Relaxed structures from a DFT study of gaseous Pt(OH); name: hydroxoplatinum

They can include metastable forms and fragments. An ion may have rearranged or come apart. Learned potentials proposed many of the starting structures.

The neutral form of Pt(OH) (1 H, 1 O and 1 Pt atoms, doublet), relaxed in ωB97X-D3(BJ):
3
pbc="F F F"
Pt 0.387 -0.874 1.003
O -0.512 0.137 -0.296
H 0.125 0.737 -0.707

The cation of Pt(OH) (1 H, 1 O and 1 Pt atoms, charge +1, triplet), relaxed in ωB97X-D3(BJ):
3
pbc="F F F"
Pt 0.372 -0.861 1.042
O -0.458 0.109 -0.274
H 0.086 0.752 -0.769

The anion of Pt(OH) (1 H, 1 O and 1 Pt atoms, charge -1, singlet), relaxed in ωB97X-D3(BJ):
3
pbc="F F F"
Pt 0.387 -0.89 0.998
O -0.543 0.162 -0.324
H 0.156 0.728 -0.674
